Relaxed crystal structures

W2Ni3Si (P63/mmc), relaxed in r2SCAN:
{"group": "P6_3/mmc", "cell": {"a": 4.722, "c": 7.471}, "sites": [["W", "4f", "1/3", "2/3", 0.0654], ["Si", "2a", 0, 0, 0], ["Ni", "6h", 0.8304, 0.6608, 0.25]]}

VRe3Ni2 (P-62m), relaxed in r2SCAN:
{"group": "P-62m", "cell": {"a": 4.634, "c": 4.241}, "sites": [["V", "1a", 0, 0, 0], ["Ni", "2c", "1/3", "2/3", 0], ["Re", "3g", 0.3434, 0, 0.5]]}

VRe3Ni2 (Pm), no spin, relaxed in r2SCAN:
{"group": "Pm", "cell": {"a": 4.613, "b": 4.191, "c": 4.666, "beta": 119.64}, "sites": [["V", "1a", 0, 0, 0], ["Ni", "1a", 0.3346, 0, 0.6888], ["Re", "1a", 0.6621, 0, 0.334], ["Ni", "1b", 0.3384, 0.5, -0.0103], ["Re", "1b", 0.0102, 0.5, 0.3333], ["Re", "1b", 0.6695, 0.5, 0.6674]]}

W2Ni3Si (R-3m), relaxed in r2SCAN:
{"group": "R-3m", "cell": {"a": 4.715, "c": 11.223}, "sites": [["W", "6c", 0, 0, 0.3752], ["Si", "3a", 0, 0, 0], ["Ni", "9d", 0.5, 0, 0.5]]}

VReNi3Si (R3m), relaxed in r2SCAN:
{"group": "R3m", "cell": {"a": 4.65, "c": 11.054}, "sites": [["V", "3a", 0, 0, 0.375], ["Re", "3a", 0, 0, 0.6223], ["Si", "3a", 0, 0, -0.0025], ["Ni", "9b", 0.4998, 0.5002, 0.4975]]}
